Relaxed structures from a DFT study of interstitial N at the 1/2⟨110⟩ edge dislocation in Ir (Fm-3m)

They can include metastable forms and reference structures, such as a clean host or a free molecule. Learned potentials proposed many of the starting structures, and made any amorphous part.

The defect in the dipole's cell (Ir744N), relaxed in PBEsol with the first 502 atoms held:
745
Lattice="42.242 0 0 0.0701 26.5451 2.3458 0 0 9.383" pbc="T T T"
Ir 19.674 1.133 0.743
Ir 2.668 1.22 0.73
Ir 16.853 1.278 0.72
Ir 5.489 1.352 0.706
Ir 8.315 1.439 0.677
Ir 11.181 1.449 0.669
Ir 14.026 1.4 0.69
Ir 28.224 7.383 0.734
Ir 30.926 7.353 0.733
Ir 33.63 7.372 0.733
Ir 36.332 7.435 0.734
Ir 25.526 7.457 0.736
Ir 39.026 7.532 0.736
Ir 22.84 7.565 0.741
Ir 41.702 7.654 0.747
Ir 39.303 0.955 0.769
Ir 42.103 1.085 0.75
Ir 20.177 7.7 0.76
Ir 2.107 7.796 0.775
Ir 17.555 7.863 0.803
Ir 4.707 7.96 0.83
Ir 7.276 8.044 0.896
Ir 9.841 8.022 0.949
Ir 12.414 8.031 0.931
Ir 14.977 8.009 0.867
Ir 6.8 3.602 1.431
Ir 9.733 3.622 1.377
Ir 12.665 3.618 1.392
Ir 37.836 3.08 1.538
Ir 21.181 3.238 1.515
Ir 40.616 3.198 1.523
Ir 1.162 3.329 1.503
Ir 18.383 3.382 1.49
Ir 3.962 3.468 1.474
Ir 15.565 3.534 1.456
Ir 26.924 9.634 1.507
Ir 29.598 9.582 1.502
Ir 32.273 9.576 1.502
Ir 34.949 9.616 1.505
Ir 24.257 9.728 1.515
Ir 37.622 9.698 1.511
Ir 40.283 9.813 1.522
Ir 0.686 9.95 1.541
Ir 21.604 9.854 1.529
Ir 40.096 16.521 1.542
Ir 18.97 10.005 1.554
Ir 3.313 10.1 1.57
Ir 5.931 10.223 1.606
Ir 13.737 10.248 1.623
Ir 16.351 10.158 1.589
Ir 8.541 10.271 1.633
Ir 11.137 10.272 1.638
Ir 0.492 16.664 1.564
Ir 19.172 16.71 1.567
Ir 3.149 16.787 1.577
Ir 16.514 16.827 1.579
Ir 5.818 16.881 1.584
Ir 8.494 16.936 1.588
Ir 11.169 16.945 1.59
Ir 13.844 16.908 1.586
Ir 8.284 5.759 2.011
Ir 11.192 5.761 1.983
Ir 14.15 5.728 2.069
Ir 17.116 5.632 2.23
Ir 5.264 5.703 2.182
Ir 36.393 5.227 2.308
Ir 39.138 5.327 2.3
Ir 22.684 5.359 2.296
Ir 41.892 5.447 2.288
Ir 19.923 5.49 2.277
Ir 2.424 5.579 2.26
Ir 33.597 11.81 2.27
Ir 25.635 11.898 2.285
Ir 36.253 11.873 2.282
Ir 22.99 12.017 2.301
Ir 38.904 11.98 2.296
Ir 41.544 12.115 2.315
Ir 20.355 12.164 2.323
Ir 1.937 12.261 2.339
Ir 41.312 18.822 2.337
Ir 40.864 25.39 2.347
Ir 1.424 25.523 2.329
Ir 4.221 25.648 2.309
Ir 18.241 25.573 2.321
Ir 7.017 25.749 2.291
Ir 15.44 25.696 2.301
Ir 9.823 25.798 2.282
Ir 12.638 25.779 2.285
Ir 17.726 12.317 2.352
Ir 4.569 12.395 2.368
Ir 15.094 12.433 2.383
Ir 7.204 12.476 2.398
Ir 9.835 12.503 2.415
Ir 12.462 12.49 2.409
Ir 1.739 18.95 2.353
Ir 17.926 18.993 2.353
Ir 4.428 19.056 2.357
Ir 7.128 19.131 2.358
Ir 15.235 19.091 2.356
Ir 9.832 19.166 2.358
Ir 12.534 19.152 2.358
Ir 6.901 1.404 3.036
Ir 12.611 1.437 3.022
Ir 9.741 1.451 3.015
Ir 40.702 1.019 3.105
Ir 1.263 1.153 3.086
Ir 18.266 1.205 3.077
Ir 4.078 1.289 3.065
Ir 15.44 1.345 3.052
Ir 26.874 7.415 3.08
Ir 29.575 7.362 3.079
Ir 32.278 7.357 3.079
Ir 34.981 7.399 3.079
Ir 24.181 7.507 3.083
Ir 37.68 7.48 3.08
Ir 21.505 7.63 3.094
Ir 40.367 7.59 3.086
Ir 0.788 7.722 3.104
Ir 18.86 7.777 3.123
Ir 3.413 7.877 3.145
Ir 37.529 14.145 3.074
Ir 21.742 14.33 3.109
Ir 40.161 14.284 3.102
Ir 0.554 14.429 3.126
Ir 19.109 14.479 3.132
Ir 3.196 14.561 3.144
Ir 16.465 14.604 3.149
Ir 0.226 21.094 3.146
Ir 2.979 21.211 3.135
Ir 5.723 21.307 3.128
Ir 13.938 21.339 3.125
Ir 16.682 21.254 3.132
Ir 8.463 21.368 3.123
Ir 11.2 21.38 3.123
Ir 16.264 7.949 3.179
Ir 5.994 8.019 3.209
Ir 13.695 8.034 3.247
Ir 5.849 14.661 3.157
Ir 8.505 14.715 3.168
Ir 11.159 14.723 3.171
Ir 13.813 14.687 3.163
Ir 8.557 8.041 3.273
Ir 11.129 8.018 3.297
Ir 8.262 3.624 3.741
Ir 11.193 3.619 3.722
Ir 19.783 3.308 3.849
Ir 2.56 3.398 3.836
Ir 5.374 3.54 3.803
Ir 16.979 3.456 3.82
Ir 14.134 3.597 3.773
Ir 28.261 9.602 3.85
Ir 30.936 9.573 3.847
Ir 33.611 9.59 3.849
Ir 39.225 3.137 3.877
Ir 42.009 3.262 3.859
Ir 25.59 9.676 3.856
Ir 36.286 9.652 3.853
Ir 22.928 9.787 3.867
Ir 38.954 9.752 3.861
Ir 20.285 9.927 3.886
Ir 41.608 9.879 3.876
Ir 2.001 10.024 3.9
Ir 17.659 10.085 3.916
Ir 4.623 10.17 3.934
Ir 38.783 16.446 3.872
Ir 41.413 16.594 3.9
Ir 1.818 16.728 3.917
Ir 4.482 16.838 3.927
Ir 17.845 16.773 3.92
Ir 7.156 16.914 3.933
Ir 9.832 16.946 3.935
Ir 12.507 16.933 3.934
Ir 15.18 16.873 3.929
Ir 40.962 23.214 3.93
Ir 1.507 23.342 3.911
Ir 18.154 23.39 3.906
Ir 4.286 23.459 3.897
Ir 7.058 23.548 3.886
Ir 15.374 23.501 3.892
Ir 9.83 23.593 3.882
Ir 12.601 23.575 3.884
Ir 15.043 10.213 3.953
Ir 7.238 10.257 3.968
Ir 9.84 10.274 3.984
Ir 12.435 10.265 3.979
Ir 9.744 5.763 4.33
Ir 6.777 5.737 4.43
Ir 12.648 5.752 4.35
Ir 15.676 5.691 4.517
Ir 24.061 5.301 4.647
Ir 37.765 5.274 4.65
Ir 21.305 5.423 4.634
Ir 40.514 5.385 4.641
Ir 1.031 5.513 4.623
Ir 3.833 5.646 4.58
Ir 18.526 5.561 4.604
Ir 32.269 11.797 4.612
Ir 34.925 11.836 4.621
Ir 37.58 11.921 4.634
Ir 24.311 11.953 4.638
Ir 5.619 25.703 4.646
Ir 14.04 25.745 4.637
Ir 8.418 25.781 4.63
Ir 11.232 25.798 4.628
Ir 35.022 5.188 4.657
Ir 40.225 12.045 4.651
Ir 21.671 12.089 4.657
Ir 0.62 12.187 4.672
Ir 19.04 12.241 4.683
Ir 3.253 12.332 4.699
Ir 5.886 12.443 4.729
Ir 16.41 12.382 4.713
Ir 13.778 12.468 4.744
Ir 39.99 18.75 4.668
Ir 0.401 18.888 4.692
Ir 3.081 19.006 4.701
Ir 16.582 19.046 4.701
Ir 5.777 19.098 4.703
Ir 13.885 19.127 4.703
Ir 8.48 19.154 4.704
Ir 11.183 19.165 4.704
Ir 42.266 25.457 4.684
Ir 2.823 25.587 4.665
Ir 16.84 25.638 4.656
Ir 8.52 12.495 4.755
Ir 11.148 12.501 4.761
Ir 19.675 1.132 5.434
Ir 42.103 1.085 5.442
Ir 2.668 1.22 5.422
Ir 16.853 1.279 5.411
Ir 5.489 1.353 5.398
Ir 8.315 1.439 5.369
Ir 11.181 1.449 5.36
Ir 14.027 1.4 5.381
Ir 28.224 7.383 5.425
Ir 30.926 7.353 5.424
Ir 33.63 7.372 5.425
Ir 36.332 7.435 5.425
Ir 25.526 7.457 5.427
Ir 39.026 7.532 5.428
Ir 22.84 7.565 5.433
Ir 41.702 7.653 5.439
Ir 38.845 14.211 5.434
Ir 39.303 0.955 5.46
Ir 20.177 7.7 5.451
Ir 2.107 7.796 5.467
Ir 17.555 7.863 5.494
Ir 4.706 7.96 5.521
Ir 20.427 14.406 5.467
Ir 41.478 14.357 5.46
Ir 1.874 14.498 5.481
Ir 17.789 14.546 5.487
Ir 4.521 14.617 5.497
Ir 7.177 14.694 5.509
Ir 9.832 14.725 5.517
Ir 12.485 14.711 5.514
Ir 15.139 14.652 5.502
Ir 41.089 21.03 5.501
Ir 1.604 21.155 5.486
Ir 18.057 21.2 5.483
Ir 4.352 21.263 5.477
Ir 7.094 21.343 5.471
Ir 15.309 21.3 5.474
Ir 9.832 21.38 5.468
Ir 12.568 21.366 5.469
Ir 7.276 8.044 5.588
Ir 9.841 8.022 5.641
Ir 12.414 8.031 5.622
Ir 14.977 8.009 5.559
Ir 15.564 3.534 6.148
Ir 6.8 3.602 6.122
Ir 9.733 3.622 6.068
Ir 12.665 3.618 6.084
Ir 37.836 3.08 6.229
Ir 21.181 3.238 6.207
Ir 40.616 3.198 6.214
Ir 1.162 3.329 6.194
Ir 18.384 3.381 6.181
Ir 3.962 3.468 6.166
Ir 26.924 9.634 6.198
Ir 29.598 9.582 6.194
Ir 32.273 9.576 6.193
Ir 34.949 9.616 6.197
Ir 24.257 9.728 6.206
Ir 37.622 9.698 6.203
Ir 40.283 9.813 6.213
Ir 0.686 9.95 6.232
Ir 21.604 9.854 6.221
Ir 18.97 10.005 6.245
Ir 40.096 16.521 6.234
Ir 2.897 23.403 6.249
Ir 16.763 23.449 6.244
Ir 5.673 23.508 6.236
Ir 13.988 23.544 6.232
Ir 8.444 23.577 6.229
Ir 11.215 23.592 6.228
Ir 3.313 10.1 6.262
Ir 5.931 10.223 6.298
Ir 13.737 10.248 6.314
Ir 16.351 10.158 6.28
Ir 8.541 10.271 6.324
Ir 11.137 10.272 6.33
Ir 0.492 16.664 6.256
Ir 19.172 16.71 6.259
Ir 3.149 16.787 6.269
Ir 16.514 16.827 6.271
Ir 5.818 16.881 6.276
Ir 8.494 16.936 6.28
Ir 11.169 16.945 6.281
Ir 13.844 16.908 6.277
Ir 0.115 23.28 6.266
Ir 8.284 5.759 6.702
Ir 11.192 5.761 6.675
Ir 14.15 5.728 6.76
Ir 17.116 5.632 6.922
Ir 5.264 5.703 6.873
Ir 36.393 5.227 7
Ir 39.138 5.327 6.992
Ir 22.684 5.359 6.987
Ir 41.892 5.447 6.98
Ir 19.923 5.49 6.968
Ir 2.424 5.579 6.952
Ir 33.597 11.81 6.962
Ir 25.635 11.898 6.976
Ir 36.253 11.873 6.973
Ir 22.99 12.017 6.993
Ir 38.904 11.98 6.988
Ir 41.544 12.115 7.006
Ir 20.355 12.164 7.015
Ir 1.936 12.261 7.031
Ir 17.726 12.317 7.043
Ir 41.312 18.822 7.029
Ir 1.739 18.95 7.044
Ir 17.926 18.993 7.044
Ir 4.428 19.056 7.048
Ir 7.128 19.131 7.049
Ir 15.235 19.091 7.048
Ir 9.832 19.166 7.05
Ir 12.534 19.152 7.049
Ir 40.864 25.39 7.039
Ir 1.424 25.523 7.02
Ir 4.221 25.648 7.001
Ir 18.241 25.573 7.013
Ir 7.017 25.749 6.983
Ir 15.441 25.696 6.992
Ir 9.823 25.798 6.973
Ir 12.638 25.779 6.977
Ir 4.569 12.395 7.059
Ir 15.094 12.433 7.075
Ir 7.204 12.476 7.089
Ir 9.835 12.503 7.106
Ir 12.462 12.49 7.101
Ir 15.44 1.345 7.743
Ir 6.901 1.405 7.728
Ir 12.611 1.437 7.714
Ir 9.741 1.451 7.706
Ir 40.702 1.019 7.797
Ir 1.264 1.153 7.778
Ir 18.266 1.205 7.769
Ir 4.078 1.289 7.756
Ir 26.874 7.415 7.772
Ir 29.575 7.362 7.77
Ir 32.278 7.357 7.77
Ir 34.981 7.399 7.771
Ir 24.181 7.507 7.775
Ir 37.68 7.48 7.772
Ir 21.505 7.63 7.786
Ir 40.367 7.59 7.777
Ir 0.788 7.722 7.796
Ir 18.86 7.777 7.815
Ir 3.413 7.877 7.837
Ir 37.529 14.145 7.766
Ir 21.742 14.33 7.801
Ir 40.161 14.284 7.794
Ir 0.554 14.429 7.817
Ir 19.109 14.479 7.824
Ir 3.196 14.561 7.835
Ir 16.465 14.604 7.841
Ir 5.849 14.661 7.849
Ir 0.226 21.094 7.838
Ir 2.979 21.211 7.827
Ir 5.723 21.307 7.819
Ir 13.938 21.339 7.817
Ir 16.682 21.254 7.824
Ir 8.463 21.368 7.815
Ir 11.2 21.38 7.814
Ir 16.264 7.949 7.87
Ir 5.994 8.019 7.9
Ir 13.695 8.034 7.938
Ir 8.505 14.715 7.86
Ir 11.159 14.723 7.863
Ir 13.813 14.687 7.855
Ir 8.558 8.041 7.964
Ir 11.129 8.018 7.988
Ir 8.262 3.625 8.433
Ir 11.194 3.619 8.413
Ir 19.783 3.308 8.541
Ir 2.56 3.398 8.527
Ir 5.374 3.54 8.494
Ir 16.979 3.456 8.511
Ir 14.134 3.597 8.465
Ir 28.261 9.602 8.542
Ir 30.935 9.573 8.539
Ir 33.611 9.59 8.54
Ir 25.59 9.676 8.547
Ir 36.286 9.652 8.545
Ir 39.225 3.137 8.568
Ir 42.009 3.262 8.551
Ir 22.928 9.787 8.558
Ir 38.954 9.752 8.553
Ir 20.285 9.927 8.577
Ir 41.608 9.879 8.567
Ir 2.001 10.024 8.591
Ir 17.659 10.085 8.608
Ir 4.623 10.17 8.625
Ir 15.043 10.213 8.644
Ir 38.783 16.446 8.564
Ir 41.413 16.594 8.592
Ir 1.818 16.728 8.609
Ir 4.482 16.838 8.619
Ir 17.845 16.773 8.612
Ir 7.156 16.914 8.624
Ir 9.832 16.946 8.627
Ir 12.507 16.933 8.625
Ir 15.18 16.873 8.62
Ir 40.962 23.214 8.622
Ir 1.507 23.342 8.603
Ir 18.154 23.39 8.598
Ir 4.286 23.459 8.588
Ir 7.058 23.548 8.577
Ir 15.374 23.501 8.583
Ir 9.83 23.593 8.574
Ir 12.601 23.575 8.575
Ir 7.238 10.257 8.659
Ir 9.84 10.274 8.675
Ir 12.435 10.265 8.671
Ir 9.744 5.764 9.022
Ir 12.648 5.752 9.041
Ir 6.776 5.737 9.122
Ir 15.676 5.691 9.209
Ir 35.022 5.188 9.348
Ir 24.061 5.301 9.339
Ir 37.765 5.274 9.342
Ir 21.305 5.423 9.326
Ir 40.515 5.385 9.332
Ir 1.031 5.513 9.315
Ir 3.833 5.646 9.271
Ir 18.526 5.561 9.295
Ir 32.269 11.797 9.303
Ir 34.925 11.836 9.313
Ir 37.58 11.921 9.326
Ir 24.311 11.953 9.33
Ir 40.225 12.045 9.342
Ir 21.671 12.089 9.349
Ir 16.84 25.638 9.348
Ir 5.619 25.703 9.337
Ir 14.04 25.745 9.329
Ir 8.418 25.781 9.322
Ir 11.232 25.798 9.319
Ir 0.62 12.187 9.363
Ir 19.04 12.241 9.374
Ir 3.253 12.332 9.39
Ir 5.886 12.443 9.421
Ir 16.41 12.382 9.404
Ir 8.52 12.495 9.446
Ir 13.777 12.468 9.436
Ir 39.99 18.75 9.36
Ir 0.401 18.888 9.384
Ir 3.081 19.006 9.393
Ir 16.582 19.046 9.392
Ir 5.777 19.098 9.395
Ir 13.885 19.127 9.395
Ir 8.48 19.154 9.395
Ir 11.183 19.165 9.395
Ir 42.266 25.457 9.375
Ir 2.823 25.587 9.356
Ir 11.148 12.501 9.452
Ir 38.845 14.211 10.126
Ir 20.427 14.406 10.159
Ir 41.478 14.357 10.152
Ir 1.874 14.498 10.172
Ir 17.789 14.546 10.179
Ir 4.521 14.617 10.188
Ir 7.177 14.694 10.201
Ir 9.832 14.725 10.209
Ir 12.485 14.711 10.206
Ir 15.139 14.652 10.194
Ir 41.089 21.03 10.192
Ir 1.604 21.155 10.178
Ir 18.057 21.2 10.175
Ir 4.352 21.263 10.168
Ir 7.094 21.343 10.162
Ir 15.309 21.3 10.166
Ir 9.832 21.38 10.16
Ir 12.568 21.366 10.161
Ir 2.897 23.403 10.941
Ir 16.763 23.449 10.936
Ir 5.673 23.508 10.928
Ir 13.988 23.544 10.924
Ir 8.444 23.577 10.92
Ir 11.215 23.592 10.92
Ir 0.115 23.28 10.957
Ir 30.909 0.634 0.744
Ir 28.11 0.691 0.744
Ir 25.287 0.851 0.748
Ir 22.476 1.004 0.749
Ir 33.726 0.745 0.762
Ir 36.524 0.859 0.765
Ir 29.53 2.892 1.518
Ir 32.285 2.901 1.524
Ir 26.766 2.971 1.518
Ir 35.062 2.99 1.532
Ir 23.976 3.108 1.517
Ir 29.647 16.22 1.493
Ir 32.222 16.212 1.497
Ir 27.045 16.278 1.509
Ir 34.84 16.277 1.511
Ir 24.433 16.42 1.538
Ir 37.461 16.391 1.526
Ir 21.812 16.569 1.556
Ir 30.914 5.12 2.301
Ir 25.444 5.239 2.296
Ir 28.185 5.151 2.299
Ir 33.645 5.152 2.303
Ir 28.283 11.808 2.279
Ir 30.941 11.776 2.275
Ir 28.409 18.407 2.261
Ir 33.468 18.422 2.275
Ir 25.85 18.581 2.306
Ir 30.943 18.559 2.282
Ir 36.041 18.559 2.302
Ir 23.237 18.724 2.334
Ir 38.658 18.68 2.321
Ir 20.594 18.865 2.347
Ir 29.554 24.934 2.333
Ir 26.644 25.128 2.329
Ir 35.307 25.169 2.347
Ir 23.823 25.307 2.333
Ir 38.098 25.284 2.349
Ir 21.026 25.447 2.331
Ir 32.497 25.034 2.35
Ir 29.625 13.996 3.049
Ir 29.513 0.637 3.087
Ir 32.309 0.671 3.094
Ir 26.699 0.769 3.093
Ir 35.131 0.803 3.11
Ir 23.878 0.933 3.095
Ir 37.921 0.914 3.113
Ir 21.071 1.073 3.092
Ir 32.255 14 3.054
Ir 26.997 14.065 3.072
Ir 34.893 14.053 3.068
Ir 24.368 14.188 3.093
Ir 22.107 21.008 3.135
Ir 39.754 20.964 3.147
Ir 19.393 21.138 3.136
Ir 27.454 20.657 3.202
Ir 34.314 20.731 3.163
Ir 24.817 20.875 3.154
Ir 37.044 20.851 3.158
Ir 30.93 16.203 3.841
Ir 33.536 16.227 3.849
Ir 31.136 20.732 3.847
Ir 28.152 2.922 3.861
Ir 30.906 2.885 3.866
Ir 33.668 2.935 3.871
Ir 25.372 3.039 3.864
Ir 36.452 3.041 3.88
Ir 22.579 3.176 3.862
Ir 28.348 16.242 3.855
Ir 25.737 16.343 3.87
Ir 36.152 16.331 3.865
Ir 23.12 16.491 3.893
Ir 20.492 16.639 3.908
Ir 32.776 22.833 3.915
Ir 26.436 22.972 3.93
Ir 35.489 22.987 3.928
Ir 23.656 23.133 3.916
Ir 38.232 23.105 3.929
Ir 20.901 23.269 3.912
Ir 29.264 22.663 3.957
Ir 29.55 5.127 4.647
Ir 32.278 5.128 4.647
Ir 26.818 5.188 4.643
Ir 26.955 11.843 4.629
Ir 29.611 11.796 4.616
Ir 32.185 18.379 4.627
Ir 27.117 18.474 4.643
Ir 29.655 18.527 4.631
Ir 34.739 18.508 4.633
Ir 30.968 24.906 4.647
Ir 24.536 18.649 4.667
Ir 37.346 18.617 4.66
Ir 21.915 18.794 4.687
Ir 19.261 18.93 4.696
Ir 28.112 25.019 4.663
Ir 33.909 25.109 4.699
Ir 25.226 25.232 4.685
Ir 36.711 25.23 4.694
Ir 39.489 25.34 4.695
Ir 22.422 25.38 4.678
Ir 19.629 25.513 4.673
Ir 30.912 0.633 5.436
Ir 28.115 0.686 5.429
Ir 33.718 0.735 5.447
Ir 25.288 0.851 5.439
Ir 22.478 1.003 5.439
Ir 28.303 14.014 5.405
Ir 30.941 13.986 5.395
Ir 33.576 14.015 5.404
Ir 25.679 14.118 5.427
Ir 36.209 14.105 5.42
Ir 23.053 14.257 5.449
Ir 36.526 0.861 5.458
Ir 26.175 20.776 5.495
Ir 35.702 20.801 5.525
Ir 23.463 20.938 5.49
Ir 38.407 20.905 5.496
Ir 20.766 21.076 5.481
Ir 33.047 20.663 5.554
Ir 29.505 20.788 6.016
Ir 29.53 2.887 6.213
Ir 32.284 2.9 6.213
Ir 26.77 2.969 6.205
Ir 35.06 2.988 6.221
Ir 23.976 3.108 6.209
Ir 29.633 16.185 6.191
Ir 32.233 16.194 6.194
Ir 27.039 16.277 6.21
Ir 34.84 16.277 6.204
Ir 24.431 16.419 6.231
Ir 37.46 16.392 6.218
Ir 21.81 16.567 6.247
Ir 31.391 22.678 6.18
Ir 27.78 22.823 6.241
Ir 34.12 22.941 6.295
Ir 36.871 23.049 6.274
Ir 25.041 23.055 6.264
Ir 22.282 23.204 6.259
Ir 39.615 23.16 6.273
Ir 19.521 23.331 6.254
Ir 28.185 5.15 6.99
Ir 30.914 5.117 6.993
Ir 25.444 5.238 6.988
Ir 33.646 5.152 6.995
Ir 28.283 11.803 6.971
Ir 30.941 11.777 6.962
Ir 30.898 18.346 6.968
Ir 28.402 18.42 6.962
Ir 33.454 18.435 6.977
Ir 25.842 18.571 6.997
Ir 36.04 18.552 6.996
Ir 23.232 18.722 7.026
Ir 38.656 18.683 7.014
Ir 20.593 18.864 7.039
Ir 29.561 24.968 6.995
Ir 32.448 25.011 7.01
Ir 26.661 25.124 7.021
Ir 35.32 25.178 7.045
Ir 23.82 25.308 7.028
Ir 38.099 25.285 7.042
Ir 21.027 25.447 7.021
Ir 29.62 13.984 7.742
Ir 32.256 13.996 7.747
Ir 29.513 0.634 7.782
Ir 32.31 0.675 7.791
Ir 26.709 0.762 7.782
Ir 35.132 0.804 7.8
Ir 23.874 0.932 7.786
Ir 37.922 0.914 7.806
Ir 21.072 1.072 7.784
Ir 26.996 14.065 7.767
Ir 34.893 14.054 7.76
Ir 24.366 14.186 7.785
Ir 37.047 20.845 7.845
Ir 24.852 20.872 7.847
Ir 22.122 21.007 7.827
Ir 39.762 20.963 7.839
Ir 19.401 21.138 7.829
Ir 31.473 20.645 7.917
Ir 27.605 20.694 7.885
Ir 34.292 20.753 7.898
Ir 29.607 22.567 8.172
Ir 30.921 16.167 8.544
Ir 33.532 16.232 8.544
Ir 28.151 2.921 8.556
Ir 30.906 2.881 8.561
Ir 33.667 2.935 8.562
Ir 25.38 3.031 8.551
Ir 36.451 3.04 8.57
Ir 22.58 3.176 8.553
Ir 28.356 16.237 8.55
Ir 25.741 16.345 8.562
Ir 36.15 16.33 8.558
Ir 23.122 16.493 8.586
Ir 20.494 16.64 8.6
Ir 32.694 22.85 8.634
Ir 26.428 22.956 8.622
Ir 35.494 22.992 8.622
Ir 23.663 23.131 8.606
Ir 38.229 23.104 8.619
Ir 20.91 23.267 8.601
Ir 29.55 5.13 9.335
Ir 32.278 5.128 9.338
Ir 26.817 5.188 9.334
Ir 26.958 11.848 9.324
Ir 29.611 11.791 9.314
Ir 32.131 18.374 9.304
Ir 27.145 18.469 9.33
Ir 34.716 18.503 9.326
Ir 29.64 19.025 9.26
Ir 28.091 25.021 9.342
Ir 37.336 18.616 9.352
Ir 24.56 18.656 9.355
Ir 21.924 18.794 9.378
Ir 19.262 18.93 9.388
Ir 31.026 24.952 9.355
Ir 33.9 25.11 9.382
Ir 25.239 25.228 9.373
Ir 36.709 25.232 9.39
Ir 39.49 25.34 9.387
Ir 22.423 25.38 9.371
Ir 19.63 25.512 9.363
Ir 28.312 14.032 10.101
Ir 30.941 13.982 10.091
Ir 33.574 14.019 10.098
Ir 25.679 14.117 10.118
Ir 36.209 14.103 10.112
Ir 23.053 14.255 10.139
N 29.584 22.332 10.091
Ir 32.892 20.67 10.249
Ir 26.177 20.787 10.177
Ir 35.678 20.799 10.204
Ir 23.465 20.941 10.184
Ir 38.392 20.905 10.184
Ir 20.767 21.075 10.174
Ir 19.524 23.331 10.944
Ir 31.3 22.781 11.011
Ir 27.853 22.858 10.953
Ir 34.085 22.917 10.958
Ir 36.863 23.048 10.968
Ir 25.041 23.06 10.958
Ir 22.278 23.205 10.952
Ir 39.61 23.159 10.963
Ir 29.582 20.741 11.173
